Relaxed structures from a DFT study of P on In's site near the interface of HfO2 on In-terminated InP(001)

They can include metastable forms and reference structures, such as a clean host or a free molecule. Learned potentials proposed many of the starting structures, and made any amorphous part.

A periodic cell (H2Hf40In48O91P40), relaxed in r2SCAN:
221
Lattice="11.8136 0 0 0 11.8136 0 -0.8021 0.7051 27.9106" pbc="T T T"
H 9.535 10.482 0.136
O 1.322 1.627 0.202
In 9.139 5.608 0.174
In 11.661 8.848 0.226
In 5.269 9.265 0.239
In 8.736 0.162 0.589
In 11.529 3.121 0.746
In 2.713 0.133 1.132
P 7.142 4.515 1.488
P 1.304 4.86 1.647
P 10.021 7.521 1.628
P 3.986 7.563 1.626
P 6.914 10.556 1.748
P 4.288 1.937 1.814
P 1.01 10.38 1.989
P 9.99 1.698 2.127
In 5.603 6.062 2.997
In 8.447 9.02 3.11
In 2.631 3.359 3.22
In 11.532 6.117 3.2
In 5.572 0.224 3.305
In 2.62 8.931 3.34
In 8.401 3.211 3.35
In 11.465 0.164 3.491
P 7.006 7.522 4.596
P 1.227 1.754 4.708
P 4.168 4.72 4.705
P 9.982 4.696 4.691
P 9.892 10.437 4.74
P 4.069 10.529 4.73
P 6.999 1.679 4.815
P 1.108 7.535 4.806
In 2.627 0.234 6.214
In 11.484 3.217 6.159
In 8.451 6.091 6.173
In 5.573 9.007 6.154
In 11.443 9.057 6.234
In 8.475 11.963 6.242
In 5.517 3.176 6.254
In 2.644 6.105 6.253
P 9.985 1.711 7.587
P 9.93 7.554 7.633
P 4.057 1.699 7.734
P 1.14 4.637 7.716
P 6.996 4.645 7.724
P 4.131 7.574 7.713
P 6.981 10.483 7.712
P 1.131 10.571 7.65
In 11.493 0.311 9.08
In 8.482 3.1 9.123
In 11.413 6.133 9.133
In 8.453 8.947 9.146
In 2.657 9.109 9.125
In 5.481 11.971 9.2
In 2.633 3.207 9.265
In 5.453 6.007 9.293
P 10.09 10.464 10.442
P 7.091 1.532 10.622
P 9.966 4.604 10.571
P 0.978 7.813 10.55
P 1.111 1.702 10.67
P 6.991 7.545 10.698
P 3.89 4.728 10.848
P 3.93 10.611 10.762
P 0.077 9.655 11.434
In 5.409 2.995 11.93
In 11.448 3.208 12.101
In 8.446 5.943 12.084
In 5.547 9.164 12.073
In 8.646 11.843 12.085
In 2.17 11.863 12.363
In 1.901 6.769 12.83
P 6.99 4.311 13.415
P 10.123 1.522 13.494
P 4.066 1.54 13.607
P 4.179 7.675 13.64
P 7.066 10.503 13.632
P 0.819 4.662 13.848
In -0.069 8.546 13.76
P 9.694 7.076 13.943
In 0.164 11.871 14.567
In 2.814 3.414 14.712
In 5.669 5.952 14.714
In 8.393 2.734 14.823
O 10.806 10.074 14.941
In 8.208 8.734 15.028
In 5.717 12.107 15.132
O 3.967 5.07 15.57
In 3.326 8.897 15.637
In 10.988 5.831 15.768
O 9.483 4.163 15.914
O 6.934 7.149 15.935
H 1.787 9.608 15.94
O 7.245 1.43 15.98
O 4.58 10.516 16.215
O -0.343 7.91 16.68
O -0.13 11.872 16.684
O 2.52 3.15 16.812
Hf 10.846 9.877 16.938
O 0.982 5.629 17.114
O 8.72 9.105 17.052
Hf 3.154 5.154 17.399
O 5.083 1.176 17.613
O 2.994 7.365 17.557
O 6.984 3.61 17.721
Hf 8.912 4.069 17.795
O 9.14 2.046 17.943
O 10.27 5.734 17.889
Hf 7.1 7.361 17.898
O 6.868 11.235 17.856
O 0.053 2.813 17.989
Hf 4.893 10.914 18.121
Hf 7.137 1.51 18.164
Hf 3.393 2.038 18.218
Hf 0.949 7.5 18.208
O 9.844 11.111 18.249
Hf 10.977 1.074 18.325
O 5.363 6.278 18.338
O 5.784 8.776 18.317
O 0.66 9.527 18.268
O 4.369 3.878 18.36
O 2.943 11.809 18.458
Hf 0.097 4.556 18.793
O 7.802 5.61 18.951
Hf 8.215 10.154 18.978
O 2.049 5.127 19.229
O 8.504 7.99 19.317
Hf 4.199 7.666 19.44
Hf 5.972 4.542 19.461
O 9.95 4.176 19.599
O 3.958 9.761 19.577
O 0.467 11.884 19.583
Hf 1.874 10.435 19.666
O 6.287 2.579 19.857
O -0.261 6.884 19.883
O 2.152 8.103 19.912
O 7.799 12.3 19.927
Hf 9.513 6.334 20.001
O 3.066 2.519 20.124
O 10.447 1.508 20.492
O 4.172 5.619 20.532
O 6.835 9.835 20.579
O 9.552 10.112 20.581
O 5.027 12.085 20.58
O 0.365 4.055 20.753
Hf 2.356 4.349 21.165
Hf 10.976 11.494 21.235
O 4.885 8.004 21.349
O 0.568 9.89 21.309
Hf 6.804 1.402 21.402
Hf 5.012 10.226 21.436
Hf 10.27 3.29 21.455
O 6.508 4.987 21.487
O 2.853 11.101 21.487
Hf 3.382 1.275 21.726
O 9.318 5.234 21.715
Hf 0.976 7.79 21.713
O 8.275 2.743 22.031
Hf 8.229 9.904 22.082
O 2.014 2.704 22.309
Hf 5.045 6.142 22.344
O 1.826 5.986 22.371
O 5.013 2.08 22.499
O 8.225 7.982 22.465
O 6.7 11.39 22.58
O 0.464 12.273 22.589
O 9.673 11.246 22.801
O -0.472 7.716 22.938
O 2.292 8.748 22.972
O 3.944 4.538 23.056
O -0.58 3.394 23.217
Hf 7.89 4.621 23.151
Hf 1.655 10.692 23.247
O 4.624 10.177 23.412
O 2.755 0.764 23.735
O 6.55 6.073 23.848
Hf 0.784 2.079 23.895
O 4.048 6.811 24.127
O 8.059 9.856 24.221
O 6.575 3.268 24.301
O 9.114 5.962 24.292
O -0.049 10.033 24.265
Hf 4.626 2.997 24.386
Hf 2.235 5.68 24.423
Hf 8.068 7.759 24.462
O 8.988 3.457 24.572
Hf 6.259 10.879 24.602
O 10.856 0.925 24.716
O 2.204 3.6 24.678
O 0.196 5.917 24.812
O 6.023 8.482 24.759
Hf 3.743 8.81 24.799
Hf 9.894 10.819 24.777
O 5.241 0.901 24.914
Hf -0.098 8.062 24.907
O 2.461 10.377 25.11
Hf 10.437 4.692 25.196
O 7.971 12.041 25.235
O 1.98 7.615 25.301
O 9.809 8.593 25.368
Hf 7.838 2.155 25.589
Hf 5.519 6.559 25.713
O -0.057 3.241 25.836
Hf 3.415 12.095 25.765
O 1.446 1.23 25.895
O 4.988 4.623 25.927
O 4.839 10.436 26.087
O 3.734 2.386 26.367
O 7.377 6.882 26.367
Hf -0.609 1.211 26.616
O 4.214 7.79 26.648
Hf 1.864 3.268 26.671
O 2.243 5.232 26.677
O 10.679 11.084 26.722
O 9.418 2.034 26.937
O 9.804 5.061 27.129
O 0.189 8.22 27.058
O 6.744 2.264 27.273
In 1.966 7.159 27.53
O 3.129 11.593 27.731
In 5.133 3.487 27.791

A periodic cell (H4Hf80In95O182P81, charge +2), relaxed in HSE06:
442
Lattice="11.8136 11.8136 0 -11.8136 11.8136 0 -0.8021 0.7051 27.9106" pbc="T T T"
O 1.347 1.638 0.207
In -2.703 5.63 0.191
In -0.123 8.845 0.231
H -2.323 10.505 0.151
O 1.313 13.461 0.205
In -2.714 17.449 0.24
In -6.533 9.338 0.272
In 5.268 9.338 0.282
In -0.093 20.658 0.26
In -3.093 12.003 0.61
In 8.66 11.975 0.636
In -0.314 3.097 0.756
In -0.268 14.954 0.818
In 2.708 11.983 1.137
In -9.092 11.972 1.151
P -4.677 16.316 1.544
P 7.157 16.31 1.531
P -1.769 7.515 1.649
P 4.008 7.578 1.625
P 4.02 19.395 1.627
P 1.288 4.813 1.678
P 1.321 16.67 1.71
P -1.766 19.346 1.672
P 6.904 10.547 1.845
P -4.894 10.579 1.81
P -7.513 13.744 1.883
P 4.302 13.735 1.878
P 1.034 10.386 1.989
P 1.041 22.202 2.027
P 9.988 13.472 2.148
P -1.82 13.517 2.153
In 5.606 6.074 3.015
In 5.62 17.875 2.997
In -3.354 9.009 3.111
In -0.282 6.076 3.217
In 8.459 8.999 3.16
In -0.276 17.915 3.245
In 2.607 3.334 3.257
In 2.634 8.932 3.329
In 2.632 15.154 3.259
In -6.241 12.042 3.367
In 5.564 12.038 3.374
In -3.402 15.03 3.383
In 8.416 14.999 3.369
In 2.643 20.738 3.354
In -0.337 11.962 3.471
In 11.464 11.953 3.518
P -4.798 7.519 4.613
P -1.822 4.652 4.734
P 4.156 4.73 4.712
P 7.003 7.516 4.653
P -1.898 10.43 4.732
P 1.218 13.534 4.73
P 4.186 16.527 4.712
P 1.214 1.72 4.766
P 1.115 7.534 4.79
P 9.896 10.425 4.788
P -7.752 10.527 4.782
P 4.056 10.514 4.768
P -1.835 16.502 4.753
P 1.121 19.351 4.829
P -4.796 13.503 4.857
P 7.022 13.482 4.86
In -0.352 3.152 6.214
In -3.351 6.081 6.165
In 2.642 6.121 6.24
In -6.238 9 6.163
In -0.36 9.044 6.21
In 5.566 9.018 6.192
In -3.284 11.968 6.221
In 2.609 12.023 6.233
In -6.292 15.023 6.245
In -0.342 14.974 6.175
In -3.343 17.927 6.23
In 2.655 17.896 6.239
In 8.48 11.947 6.288
In -9.207 12.02 6.274
In 5.523 14.984 6.251
In -0.379 20.839 6.262
P -1.86 7.548 7.63
P 1.117 4.667 7.701
P 4.069 7.612 7.748
P -4.763 10.476 7.669
P 1.106 10.548 7.679
P 10.012 13.435 7.702
P -7.744 13.54 7.728
P -1.811 13.474 7.665
P 4.056 13.497 7.728
P 1.139 16.42 7.682
P 7.018 16.44 7.722
P -1.867 19.376 7.724
P 4.099 19.393 7.719
P 1.098 22.347 7.717
P 6.978 10.478 7.761
P -4.823 16.467 7.755
In -0.421 6.123 9.142
In -3.33 8.947 9.12
In -6.227 12.004 9.085
In -3.31 14.934 9.138
In 8.489 14.896 9.129
In -0.35 17.898 9.144
In 2.573 3.208 9.188
In 8.488 9.011 9.228
In 2.586 9.119 9.19
In -0.32 12.048 9.162
In 5.454 11.966 9.208
In 11.445 11.966 9.242
In 2.565 14.951 9.202
In 5.511 17.876 9.212
In 2.574 20.854 9.17
In 5.505 6.125 9.255
P 1.115 1.714 10.648
P -1.822 4.574 10.586
P -1.718 10.364 10.57
P -7.726 10.572 10.552
P -4.73 13.384 10.619
P 7.028 13.396 10.612
P -1.827 16.41 10.587
P 3.909 4.746 10.747
P -4.777 7.539 10.656
P 6.998 7.579 10.736
P 0.944 7.757 10.682
P 1.107 13.498 10.708
P 3.985 16.449 10.715
P 1.086 19.382 10.654
P -1.79 22.225 10.728
P 3.903 10.611 10.794
P -0.021 9.49 11.719
In -3.302 5.991 12.043
In -6.273 9.1 12.003
In -9.18 12.045 12.026
In -6.326 14.918 11.956
In 5.499 14.863 12.009
In -0.31 3.223 12.126
In 5.502 9.145 12.115
In -3.176 11.885 12.086
In 8.48 11.882 12.09
In -0.361 15.03 12.139
In -3.271 17.84 12.1
In 2.452 17.926 12.223
In 2.363 6.259 12.338
In -0.363 20.717 12.303
In 2.357 12.023 12.403
P 9.965 13.472 13.425
P -4.755 16.233 13.411
P -7.759 7.722 13.511
P -10.525 10.525 13.511
P -4.778 10.492 13.546
P -1.667 13.312 13.51
P 6.984 16.323 13.453
P 4.105 7.653 13.64
P -7.708 13.485 13.582
P -0.297 8.614 13.74
P 6.985 10.504 13.657
P 4.162 13.43 13.666
P -1.852 19.143 13.737
P 0.87 4.76 13.793
P 0.905 16.554 13.775
P -2 7.224 13.908
In 0.298 11.895 14.499
O -0.806 9.858 14.667
In 2.794 15.22 14.747
In -6.112 17.835 14.737
In 5.529 17.912 14.722
In -0.482 23.662 14.69
In -3.391 14.592 14.796
In -9.012 15.285 14.76
In 8.298 14.677 14.852
In -3.699 8.752 15.001
In -6.071 12.135 15.027
In -3.422 20.696 15.002
In -8.847 9.407 15.082
In 5.728 12.089 15.213
O -1.652 21.991 15.182
O 4.014 5.075 15.572
O 3.94 16.877 15.577
In 3.236 8.861 15.656
In -0.76 5.897 15.783
H 1.72 9.675 15.762
O -2.33 16.094 15.83
In -0.802 17.81 15.75
O -2.322 4.246 15.889
O -4.858 7.164 15.893
O -4.615 13.306 15.889
O -4.774 18.978 15.873
O -7.327 10.65 15.993
O 7.253 13.282 15.969
O 4.537 10.447 16.223
O -0.245 11.781 16.53
H 2.203 20.75 16.543
O -0.305 7.901 16.645
O -0.383 19.742 16.719
O -0.198 23.623 16.746
O 2.518 14.857 16.811
O -9.264 14.988 16.819
O -3.013 9.151 16.925
Hf -0.946 9.847 16.901
Hf -1.085 21.66 17.048
O 1.038 5.633 17.093
O 0.942 17.451 17.116
O -3.226 20.821 17.158
Hf 3.246 5.186 17.426
Hf 3.078 16.904 17.411
O 2.998 7.436 17.51
O -6.755 12.97 17.602
O 5.101 12.953 17.569
O -4.974 11.239 17.749
O -4.832 15.43 17.682
O 7.036 15.423 17.743
Hf -2.907 15.89 17.722
Hf -2.846 4.075 17.794
O -2.711 13.841 17.838
O -1.458 5.719 17.864
Hf -4.677 7.378 17.885
Hf -6.961 10.858 17.939
O 6.859 11.228 17.855
O 9.149 13.859 17.946
O -0.066 14.617 17.893
O -1.58 17.554 17.859
O 3.006 18.894 17.859
Hf -4.653 19.217 17.85
O 0.048 2.776 17.986
Hf 4.887 10.88 18.11
Hf -4.724 13.338 18.113
Hf 0.965 7.489 18.212
O -5.977 8.83 18.206
O 0.634 9.516 18.25
O -1.942 11.054 18.227
Hf 7.151 13.316 18.18
Hf -8.431 13.834 18.226
Hf 3.452 13.847 18.248
Hf 0.978 19.353 18.22
O 9.783 11.091 18.339
Hf -0.898 12.872 18.291
O 4.414 15.709 18.326
O -6.504 18.083 18.263
O 0.614 21.347 18.327
Hf -0.859 1.057 18.389
O 5.81 8.766 18.362
O -8.874 11.781 18.409
O -7.43 15.663 18.378
O -6.302 6.336 18.477
O 2.966 11.809 18.46
Hf 0.151 4.531 18.771
Hf 0.051 16.339 18.758
O -3.921 5.605 18.919
O -4.024 17.44 18.879
Hf -3.646 10.203 18.965
Hf 8.145 10.144 19.07
O 2.082 5.163 19.215
O -3.272 8.018 19.248
O 2.023 16.626 19.18
Hf 4.221 7.669 19.444
Hf 6.013 16.348 19.447
Hf -5.828 16.378 19.442
O -3.32 19.778 19.393
Hf -7.593 7.662 19.458
O -7.815 9.77 19.524
O 0.449 11.876 19.526
O -1.922 15.963 19.545
O -1.81 4.196 19.587
O 3.958 9.764 19.584
O -11.354 11.876 19.62
Hf -9.93 10.434 19.674
Hf 1.867 10.446 19.66
O -4.072 12.284 19.846
O -5.505 14.413 19.831
O 6.274 14.367 19.843
O -0.229 18.645 19.831
O -0.243 6.891 19.88
O 2.16 8.11 19.886
O 7.768 12.287 19.936
O 2.139 19.987 19.95
Hf -2.27 6.338 19.995
Hf -2.298 18.119 19.96
O -8.763 14.31 20.125
O 3.122 14.306 20.155
O -1.407 13.29 20.409
O -1.382 1.492 20.511
O 4.207 5.63 20.516
O 4.095 17.442 20.54
O -4.987 9.825 20.565
O -2.31 10.151 20.559
O -6.803 12.122 20.645
O 5.026 12.085 20.64
O -2.307 21.926 20.648
O 0.402 4.042 20.726
O 6.811 9.835 20.655
O 0.292 15.856 20.735
Hf 2.293 16.113 21.145
Hf 2.379 4.345 21.164
Hf -0.848 11.482 21.204
O 0.559 9.888 21.278
O 0.561 21.709 21.349
Hf -0.849 23.282 21.27
Hf -1.537 3.293 21.449
O -6.944 8.006 21.381
O 4.872 8.004 21.351
Hf -6.807 10.234 21.416
Hf -5.044 13.218 21.379
Hf 6.786 13.221 21.424
Hf -1.589 15.08 21.418
Hf 4.981 10.217 21.462
O -8.962 11.095 21.484
O 2.835 11.107 21.482
O -5.288 16.824 21.476
O 6.492 16.81 21.465
O -2.49 5.241 21.698
Hf 0.999 7.796 21.709
Hf -8.427 13.087 21.748
O -2.497 17.033 21.69
Hf 1.003 19.613 21.738
Hf 3.396 13.084 21.765
O -3.565 14.547 22.035
O 8.271 14.581 22.015
Hf -3.595 9.905 22.085
Hf 8.208 9.919 22.169
O -9.782 14.53 22.322
O 1.987 14.49 22.296
Hf 5.009 17.935 22.335
Hf -6.753 17.955 22.349
O 1.835 5.986 22.356
O 1.809 17.776 22.367
O -3.587 7.988 22.476
O -6.793 13.917 22.508
O 5.027 13.9 22.537
O -5.098 11.394 22.564
O 6.717 11.427 22.629
O -11.359 12.272 22.609
O 0.435 12.255 22.57
O -3.636 19.823 22.558
O -2.121 11.198 22.797
O -0.435 7.728 22.939
O 2.316 8.772 22.942
O 9.687 11.214 22.86
O -7.861 16.357 23.041
O -0.442 19.545 22.964
O 2.312 20.571 22.976
Hf -3.92 4.628 23.147
O 3.951 16.335 23.11
O -0.568 3.367 23.182
O -0.623 15.116 23.15
Hf -3.915 16.442 23.158
Hf -10.172 10.692 23.258
Hf 1.633 10.69 23.251
O -7.17 10.184 23.406
O 4.653 10.182 23.441
O -9.072 12.57 23.738
O 2.713 12.557 23.741
O -5.278 6.066 23.841
Hf 0.788 2.083 23.893
Hf 0.739 13.879 23.877
O -5.277 17.865 23.868
O 4.037 6.8 24.129
O 4.03 18.61 24.127
O -3.78 9.859 24.229
O -2.713 5.968 24.302
O 8.03 9.881 24.317
O -0.05 10.031 24.288
O -5.232 15.09 24.317
O 6.608 15.084 24.339
O -2.721 17.786 24.324
O -0.045 21.853 24.321
Hf 2.218 5.692 24.41
Hf -7.18 14.824 24.397
Hf 4.66 14.833 24.426
Hf 2.201 17.492 24.412
Hf -3.765 7.762 24.466
Hf -3.77 19.585 24.53
O -2.798 3.478 24.557
Hf -5.566 10.9 24.599
Hf 6.247 10.945 24.644
O -2.824 15.295 24.602
O 2.22 3.613 24.678
O -0.973 12.715 24.731
O 2.136 15.42 24.664
O -0.964 0.919 24.751
O 0.176 5.921 24.82
O 5.992 8.444 24.804
O -5.816 8.467 24.77
Hf -8.065 8.805 24.777
Hf 3.752 8.807 24.801
Hf -1.932 10.813 24.785
Hf -1.918 22.635 24.835
Hf -0.109 8.063 24.913
O -6.597 12.731 24.915
O 5.187 12.731 24.94
O 0.156 17.725 24.855
Hf -0.107 19.875 24.931
O -9.332 10.377 25.108
O 2.468 10.373 25.106
Hf -1.394 4.718 25.244
O -3.855 12.056 25.221
O 7.96 12.107 25.244
O 1.964 7.625 25.26
Hf -1.43 16.546 25.3
O 1.962 19.428 25.271
O -2.018 8.597 25.364
O -2.009 20.414 25.408
Hf -3.977 13.977 25.598
Hf 7.896 14.015 25.639
Hf -6.309 6.55 25.703
Hf -6.316 18.357 25.725
O -0.05 3.256 25.823
Hf -8.41 12.101 25.772
Hf 3.371 12.103 25.774
O -0.109 15.05 25.827
O -10.37 13.059 25.895
O 1.42 13.05 25.909
O -6.828 16.417 25.965
O 5.011 16.425 25.978
O 4.835 10.447 26.125
O -6.962 10.453 26.111
O -4.458 6.885 26.383
O -8.091 14.204 26.399
O 3.701 14.227 26.389
O -4.468 18.679 26.423
Hf -0.593 1.227 26.633
O -7.638 7.762 26.631
O 4.159 7.752 26.645
Hf -0.633 13.033 26.624
Hf 1.826 15.1 26.64
O 2.226 5.257 26.674
O -1.165 11.084 26.747
Hf -9.952 15.105 26.659
O 2.23 17.058 26.68
O -1.15 22.918 26.794
O -2.415 13.852 26.953
O 9.472 13.937 26.971
O 0.216 8.223 27.069
O 0.235 20.042 27.09
O -2.03 5.08 27.169
O -2.033 16.898 27.225
O -5.078 14.072 27.289
O 6.749 14.089 27.306
In 2.02 7.193 27.492
In 2.042 19.006 27.489
O -8.699 11.612 27.746
O 3.112 11.619 27.75
In -6.682 15.284 27.816
In 5.124 15.29 27.825
H 8.584 11.242 27.902
